Relaxed structures from a DFT study of the etch step (*O)2SiF2 + H2O(g) → (*O)SiF2(OH) + *OH (H2O breaking the Si-O back bond; once the site has reacted with 1 HF) on α-cristobalite SiO2(101) with 4.9 single silanols per nm²

They can include metastable forms and reference structures, such as a clean host or a free molecule. Learned potentials proposed many of the starting structures, and made any amorphous part.

A slab (F2H16O63Si32), relaxed in r2SCAN+rVV10 with the first 40 atoms held:
113
Lattice="12.8567 0 0 -2.0524 12.6918 0 0 0 22.5" pbc="T T F"
H 7.08 2.814 6
H 3.353 5.987 6
H -0.375 9.16 6
H 8.755 12.333 6
H 1.73 0.184 6.474
H 10.859 3.357 6.474
H 7.132 6.53 6.474
H 3.405 9.703 6.474
O 5.86 1.102 7.332
O 2.133 4.275 7.332
O 11.262 7.448 7.332
O 7.535 10.621 7.332
Si 6.589 2.542 7.355
Si 2.862 5.715 7.355
Si -0.866 8.888 7.355
Si 8.264 12.061 7.355
Si 2.254 0.295 7.843
O 9.267 0.518 7.774
Si 11.383 3.467 7.843
O 5.539 3.691 7.774
Si 7.656 6.64 7.843
O 1.812 6.864 7.774
Si 3.929 9.813 7.843
O 10.941 10.037 7.774
O 0 2.816 7.898
O 9.129 5.989 7.898
O 5.402 9.162 7.898
O 1.675 12.335 7.898
Si 5.232 0.017 8.345
O 2.383 1.84 8.29
Si 1.505 3.19 8.345
O 11.512 5.013 8.29
Si 10.634 6.363 8.345
O 7.785 8.186 8.29
Si 6.907 9.536 8.345
O 4.058 11.358 8.29
O 7.806 2.577 8.414
O 4.078 5.75 8.414
O 0.351 8.923 8.414
O 9.481 12.096 8.414
Si 9.106 1.72 8.85
O 10.407 2.672 8.866
Si 5.379 4.893 8.851
O 6.678 5.849 8.86
Si 1.649 8.065 8.854
O 2.951 9.023 8.862
Si 10.778 11.237 8.851
O -0.773 12.19 8.862
O 1.519 3.851 9.813
O 10.648 7.035 9.81
O 6.955 10.15 9.827
O 5.271 0.618 9.85
O 5.206 4.299 10.341
O 10.566 10.672 10.346
O 8.906 1.125 10.35
O 1.45 7.501 10.353
H 5.37 11.97 10.763
O 0.021 2.238 11.235
Si 0.819 3.647 11.247
O 9.064 5.513 11.226
Si 9.936 6.876 11.244
Si 4.563 0.504 11.299
Si 6.226 10.011 11.265
O 5.415 8.619 11.365
O 5.194 11.26 11.392
O 1.727 11.788 11.38
O 3.531 1.734 11.516
O -0.191 4.869 11.548
O 8.977 8.132 11.555
Si 9.401 1.49 11.861
Si 5.659 4.568 11.875
Si 1.908 7.721 11.893
Si 11.044 10.923 11.874
O 9.566 3.081 12.049
O 3.37 7.098 12.143
O -0.347 10.291 12.096
O 10.835 0.832 12.175
O 7.125 3.951 12.167
O 5.769 6.144 12.179
O -1.687 12.499 12.2
Si 8.668 4.396 12.334
O 2.011 9.288 12.269
O 5.679 0.667 12.45
Si 12.398 1.181 12.374
O 1.968 3.672 12.386
O 11.09 6.833 12.38
Si 4.911 7.495 12.425
O 7.379 10.076 12.397
Si 1.192 10.668 12.418
Si 3.309 2.825 12.705
Si -0.442 5.967 12.716
Si 8.702 9.211 12.738
O 4.585 3.81 12.817
O 0.831 6.957 12.834
O 8.316 0.884 12.882
O 9.981 10.2 12.854
Si 6.883 0.527 13.49
O -0.192 1.836 13.841
O 8.947 4.985 13.822
O 5.061 8.022 13.943
O 1.395 11.313 13.897
O 2.96 2.096 14.117
H 9.868 4.966 14.122
O -0.808 5.218 14.116
O 8.359 8.453 14.134
H 0.718 1.778 14.165
F 4.854 11.807 14.173
H -0.37 4.383 14.313
H 8.772 7.602 14.312
H 5.941 8.261 14.255
H 3.593 1.48 14.496
H 1.573 10.717 14.627
F 6.566 1.546 14.652

A slab (F2H18O64Si32), relaxed in r2SCAN+rVV10 with the first 40 atoms held:
116
Lattice="12.8567 0 0 -2.0524 12.6918 0 0 0 22.5" pbc="T T F"
H 7.08 2.814 6
H 3.353 5.987 6
H -0.375 9.16 6
H 8.755 12.333 6
H 1.73 0.184 6.474
H 10.859 3.357 6.474
H 7.132 6.53 6.474
H 3.405 9.703 6.474
O 5.86 1.102 7.332
O 2.133 4.275 7.332
O 11.262 7.448 7.332
O 7.535 10.621 7.332
Si 6.589 2.542 7.355
Si 2.862 5.715 7.355
Si -0.866 8.888 7.355
Si 8.264 12.061 7.355
Si 2.254 0.295 7.843
O 9.267 0.518 7.774
Si 11.383 3.467 7.843
O 5.539 3.691 7.774
Si 7.656 6.64 7.843
O 1.812 6.864 7.774
Si 3.929 9.813 7.843
O 10.941 10.037 7.774
O 0 2.816 7.898
O 9.129 5.989 7.898
O 5.402 9.162 7.898
O 1.675 12.335 7.898
Si 5.232 0.017 8.345
O 2.383 1.84 8.29
Si 1.505 3.19 8.345
O 11.512 5.013 8.29
Si 10.634 6.363 8.345
O 7.785 8.186 8.29
Si 6.907 9.536 8.345
O 4.058 11.358 8.29
O 7.806 2.577 8.414
O 4.078 5.75 8.414
O 0.351 8.923 8.414
O 9.481 12.096 8.414
Si 5.371 4.889 8.848
Si 1.652 8.066 8.85
Si 9.103 1.716 8.853
O 10.406 2.674 8.864
O 6.681 5.837 8.867
O 2.957 9.024 8.871
Si 10.779 11.239 8.851
O -0.774 12.192 8.863
O 5.274 0.651 9.824
O 1.544 3.865 9.81
O 10.672 6.998 9.829
O 6.901 10.158 9.834
O 5.119 4.291 10.33
O 10.585 10.666 10.348
O 8.924 1.131 10.352
O 1.479 7.499 10.351
O 1.797 11.614 11.176
Si 4.599 0.361 11.256
O 0.246 2.185 11.3
Si 0.975 3.627 11.297
O 9.231 5.421 11.337
Si 10.067 6.803 11.31
O 5.739 8.258 11.257
Si 6.279 9.79 11.278
O 3.518 1.511 11.588
O 9.084 8.036 11.649
O 5.017 10.768 11.636
O -0.053 4.806 11.684
H 4.168 10.306 11.65
Si 9.53 1.385 11.828
O 7.219 3.764 11.844
Si 5.723 4.365 11.824
Si 2.032 7.693 11.862
Si -1.738 10.87 11.863
O 10.996 0.74 11.97
O 3.502 7.056 12.023
O -0.284 10.178 12.033
O 9.658 2.962 12.167
O 2.178 9.273 12.23
O -1.536 12.429 12.228
O 2.209 3.667 12.35
Si 8.694 4.255 12.307
Si 1.244 10.597 12.314
H 4.412 12.489 12.277
O 5.714 0.399 12.435
Si 12.519 1.106 12.358
O 5.804 5.878 12.36
O 11.253 6.782 12.405
Si 5.055 7.305 12.388
O 7.454 9.999 12.365
Si 3.398 2.647 12.735
O 4.807 3.46 12.822
Si -0.265 5.956 12.813
Si 8.785 9.171 12.768
O 8.543 0.664 12.896
O 0.993 6.97 12.853
O 10.058 10.168 12.86
O 8.721 4.839 13.823
O 5.156 8.003 13.842
O 1.363 11.307 13.779
O -0.278 1.716 13.858
H 6.345 2.418 13.952
H 3.221 1.016 14.245
O 3.009 1.953 14.152
H 6.032 8.183 14.202
O 8.413 8.492 14.197
H 2.201 11.205 14.241
H 0.592 1.838 14.257
O -0.389 5.332 14.296
Si 7.986 0.957 14.377
H 11.88 4.584 14.429
O 7.132 2.322 14.506
H 8.295 4.27 14.477
H 8.96 7.769 14.517
F 5.121 12.381 14.836
F 9.188 1.142 15.372

A slab (F2H18O64Si32), relaxed in r2SCAN+rVV10 with the first 40 atoms held:
116
Lattice="12.8567 0 0 -2.0524 12.6918 0 0 0 22.5" pbc="T T F"
H 7.08 2.814 6
H 3.353 5.987 6
H -0.375 9.16 6
H 8.755 12.333 6
H 1.73 0.184 6.474
H 10.859 3.357 6.474
H 7.132 6.53 6.474
H 3.405 9.703 6.474
O 5.86 1.102 7.332
O 2.133 4.275 7.332
O 11.262 7.448 7.332
O 7.535 10.621 7.332
Si 6.589 2.542 7.355
Si 2.862 5.715 7.355
Si -0.866 8.888 7.355
Si 8.264 12.061 7.355
Si 2.254 0.295 7.843
O 9.267 0.518 7.774
Si 11.383 3.467 7.843
O 5.539 3.691 7.774
Si 7.656 6.64 7.843
O 1.812 6.864 7.774
Si 3.929 9.813 7.843
O 10.941 10.037 7.774
O 0 2.816 7.898
O 9.129 5.989 7.898
O 5.402 9.162 7.898
O 1.675 12.335 7.898
Si 5.232 0.017 8.345
O 2.383 1.84 8.29
Si 1.505 3.19 8.345
O 11.512 5.013 8.29
Si 10.634 6.363 8.345
O 7.785 8.186 8.29
Si 6.907 9.536 8.345
O 4.058 11.358 8.29
O 7.806 2.577 8.414
O 4.078 5.75 8.414
O 0.351 8.923 8.414
O 9.481 12.096 8.414
Si 5.371 4.892 8.844
Si 9.104 1.717 8.85
O 10.406 2.672 8.868
O 6.681 5.839 8.866
Si 1.652 8.065 8.853
O 2.953 9.023 8.861
Si 10.777 11.237 8.85
O -0.774 12.19 8.862
O 5.293 0.609 9.847
O 1.536 3.876 9.805
O 10.678 7.016 9.82
O 6.952 10.155 9.83
O 5.119 4.295 10.322
O 10.552 10.672 10.344
O 8.911 1.124 10.354
O 1.479 7.5 10.354
H 5.433 11.952 11.018
O 1.682 11.719 11.248
Si 4.555 0.424 11.273
O 0.237 2.204 11.291
Si 0.946 3.657 11.287
O 9.166 5.483 11.289
Si 10.036 6.843 11.287
O 5.529 8.512 11.345
Si 6.272 9.943 11.282
O 3.559 1.674 11.503
O 5.188 11.145 11.49
O 9.066 8.091 11.604
O -0.105 4.826 11.651
Si 9.526 1.452 11.825
Si 5.7 4.477 11.815
O 7.182 3.839 11.892
Si 1.98 7.721 11.882
Si 11.086 10.879 11.858
O 10.982 0.797 11.985
O -0.329 10.169 12.017
O 9.644 3.039 12.092
O 3.441 7.082 12.106
O 5.811 6.031 12.219
O -1.564 12.442 12.211
Si 8.674 4.323 12.285
O 2.09 9.291 12.255
Si 1.189 10.625 12.334
Si 12.518 1.13 12.357
O 2.159 3.725 12.362
O 11.192 6.787 12.41
Si 4.988 7.415 12.416
O 7.437 10.026 12.398
O 5.611 0.487 12.507
H 4.108 12.386 12.609
Si 3.395 2.748 12.707
O 4.761 3.629 12.841
Si -0.32 5.96 12.798
Si 8.767 9.184 12.764
O 8.531 0.779 12.908
O 0.925 6.984 12.85
O 10.03 10.192 12.87
O 8.765 4.899 13.803
O 1.333 11.354 13.786
O -0.256 1.734 13.858
O 5.149 7.967 13.925
H 6.346 2.538 13.979
O 3.032 1.987 14.096
H 3.379 1.094 14.212
H 0.623 1.854 14.238
H 6.039 8.153 14.245
O 8.418 8.452 14.172
O -0.44 5.316 14.273
Si 7.978 1.062 14.391
H 11.83 4.566 14.398
H 8.934 7.681 14.424
O 7.131 2.43 14.533
H 8.328 4.347 14.463
H 1.421 10.797 14.562
F 5.109 12.484 14.831
F 9.182 1.233 15.385

A slab (F2H18O64Si32), relaxed in r2SCAN+rVV10 with the first 40 atoms held:
116
Lattice="12.8567 0 0 -2.0524 12.6918 0 0 0 22.5" pbc="T T F"
H 7.08 2.814 6
H 3.353 5.987 6
H -0.375 9.16 6
H 8.755 12.333 6
H 1.73 0.184 6.474
H 10.859 3.357 6.474
H 7.132 6.53 6.474
H 3.405 9.703 6.474
O 5.86 1.102 7.332
O 2.133 4.275 7.332
O 11.262 7.448 7.332
O 7.535 10.621 7.332
Si 6.589 2.542 7.355
Si 2.862 5.715 7.355
Si -0.866 8.888 7.355
Si 8.264 12.061 7.355
Si 2.254 0.295 7.843
O 9.267 0.518 7.774
Si 11.383 3.467 7.843
O 5.539 3.691 7.774
Si 7.656 6.64 7.843
O 1.812 6.864 7.774
Si 3.929 9.813 7.843
O 10.941 10.037 7.774
O 0 2.816 7.898
O 9.129 5.989 7.898
O 5.402 9.162 7.898
O 1.675 12.335 7.898
Si 5.232 0.017 8.345
O 2.383 1.84 8.29
Si 1.505 3.19 8.345
O 11.512 5.013 8.29
Si 10.634 6.363 8.345
O 7.785 8.186 8.29
Si 6.907 9.536 8.345
O 4.058 11.358 8.29
O 7.806 2.577 8.414
O 4.078 5.75 8.414
O 0.351 8.923 8.414
O 9.481 12.096 8.414
Si 10.776 11.237 8.85
Si 9.106 1.719 8.852
O 10.408 2.673 8.866
Si 5.377 4.892 8.85
O 6.678 5.847 8.862
Si 1.649 8.065 8.854
O 2.952 9.021 8.863
O -0.775 12.19 8.863
O 1.546 3.876 9.803
O 10.667 7.05 9.803
O 6.93 10.152 9.832
O 5.263 0.6 9.853
O 5.195 4.296 10.342
O 10.536 10.674 10.342
O 8.93 1.139 10.362
O 1.454 7.497 10.355
H 5.432 12.021 11.086
O 0.189 2.199 11.242
O 9.101 5.5 11.189
Si 9.965 6.867 11.237
Si 4.503 0.425 11.27
Si 0.908 3.646 11.26
O 5.436 8.557 11.344
Si 6.216 9.97 11.272
O 1.622 11.722 11.26
O 3.522 1.695 11.484
O 5.146 11.181 11.469
O -0.148 4.821 11.593
O 8.995 8.11 11.564
Si 9.504 1.501 11.843
Si 5.693 4.523 11.865
Si 1.915 7.709 11.895
Si 11.035 10.881 11.867
O 10.952 0.845 12.08
O 9.643 3.093 12.061
O 7.178 3.935 12.107
O 3.377 7.086 12.147
O -0.385 10.171 12.053
O 5.757 6.088 12.225
O -1.612 12.445 12.218
Si 8.713 4.394 12.307
O 2.014 9.279 12.275
Si 12.508 1.153 12.361
O 2.085 3.713 12.375
O 11.118 6.805 12.369
Si 4.921 7.46 12.429
O 7.376 10.042 12.395
Si 1.135 10.629 12.351
O 5.536 0.489 12.521
Si 3.357 2.764 12.693
Si -0.419 5.944 12.732
Si 8.7 9.185 12.745
H 4.003 12.375 12.665
O 4.699 3.67 12.832
O 0.848 6.94 12.841
O 8.467 0.854 12.89
O 9.964 10.192 12.861
O -0.128 1.805 13.834
O 8.956 5.01 13.79
O 1.302 11.355 13.801
O 5.085 8.022 13.933
H 6.298 2.43 14.028
O 2.989 1.997 14.081
H 9.862 4.967 14.129
O -0.8 5.224 14.144
O 8.353 8.422 14.137
H 0.776 1.76 14.177
H 5.975 8.216 14.25
H 3.443 1.164 14.258
H 8.763 7.57 14.313
Si 7.893 0.917 14.394
H -0.368 4.392 14.361
H 1.385 10.798 14.578
F 5.118 12.228 14.644
O 6.945 2.173 14.693
F 9.083 0.994 15.417

A slab (F2H18O64Si32), relaxed in r2SCAN+rVV10 with the first 40 atoms held:
116
Lattice="12.8567 0 0 -2.0524 12.6918 0 0 0 22.5" pbc="T T F"
H 7.08 2.814 6
H 3.353 5.987 6
H -0.375 9.16 6
H 8.755 12.333 6
H 1.73 0.184 6.474
H 10.859 3.357 6.474
H 7.132 6.53 6.474
H 3.405 9.703 6.474
O 5.86 1.102 7.332
O 2.133 4.275 7.332
O 11.262 7.448 7.332
O 7.535 10.621 7.332
Si 6.589 2.542 7.355
Si 2.862 5.715 7.355
Si -0.866 8.888 7.355
Si 8.264 12.061 7.355
Si 2.254 0.294 7.843
O 9.266 0.518 7.774
Si 11.383 3.467 7.843
O 5.539 3.691 7.774
Si 7.656 6.64 7.843
O 1.812 6.864 7.774
Si 3.929 9.813 7.843
O 10.942 10.037 7.774
O 0 2.816 7.898
O 9.129 5.989 7.898
O 5.402 9.162 7.898
O 1.675 12.335 7.898
Si 5.232 0.017 8.345
O 2.383 1.84 8.29
Si 1.505 3.19 8.345
O 11.512 5.013 8.29
Si 10.634 6.363 8.345
O 7.785 8.186 8.29
Si 6.907 9.536 8.345
O 4.058 11.358 8.29
O 7.806 2.577 8.414
O 4.078 5.75 8.414
O 0.351 8.923 8.414
O 9.48 12.096 8.414
Si 9.103 1.714 8.847
Si 10.778 11.24 8.848
O 10.405 2.668 8.864
Si 5.378 4.892 8.851
O 6.68 5.848 8.861
Si 1.65 8.065 8.855
O 2.953 9.02 8.863
O -0.774 12.191 8.861
O 5.267 0.612 9.848
O 1.551 3.894 9.795
O 10.643 7.028 9.817
O 6.936 10.16 9.829
O 8.917 1.083 10.338
O 5.21 4.296 10.34
O 10.556 10.682 10.344
O 1.457 7.503 10.358
H 5.423 12.042 10.978
O 0.127 2.259 11.206
Si 0.886 3.685 11.242
Si 4.52 0.479 11.282
O 9.055 5.601 11.334
Si 9.966 6.932 11.273
Si 6.22 10.01 11.271
O 1.645 11.769 11.287
O 5.434 8.603 11.362
O 3.524 1.746 11.475
O 5.172 11.24 11.456
O -0.151 4.886 11.556
O 9.044 8.215 11.574
Si 9.507 1.509 11.793
O 9.645 3.115 11.859
Si 5.685 4.542 11.87
Si 1.933 7.729 11.892
Si 11.072 10.94 11.856
O 10.949 0.855 12.067
O 7.162 3.929 12.129
O 3.393 7.101 12.139
O -0.358 10.224 12.065
O 5.789 6.119 12.186
O -1.577 12.513 12.16
Si 12.503 1.194 12.329
Si 8.702 4.356 12.292
O 2.036 9.3 12.257
O 2.034 3.722 12.381
O 11.135 6.866 12.391
Si 4.938 7.474 12.422
O 7.376 10.088 12.4
Si 1.171 10.66 12.365
O 5.546 0.601 12.523
Si 3.341 2.81 12.689
Si -0.406 5.984 12.721
H 4.109 12.564 12.673
O 4.631 3.776 12.824
Si 8.731 9.289 12.753
O 8.484 0.966 12.912
O 0.868 6.968 12.851
O 9.988 10.299 12.871
O -0.128 1.84 13.804
O 1.345 11.337 13.835
O 8.988 4.685 13.871
O 5.097 8.008 13.939
H 0.778 1.787 14.145
O 2.973 2.04 14.076
H 9.916 4.85 14.104
O -0.801 5.229 14.114
O 8.399 8.552 14.163
H 3.519 1.28 14.309
H -0.334 4.415 14.332
H 5.986 8.185 14.267
Si 8.298 0.936 14.516
H 9.084 8.045 14.602
H 1.587 10.769 14.568
H 8.264 3.181 14.838
F 5.101 12.597 14.839
F 9.616 0.349 15.151
O 7.905 2.342 15.165
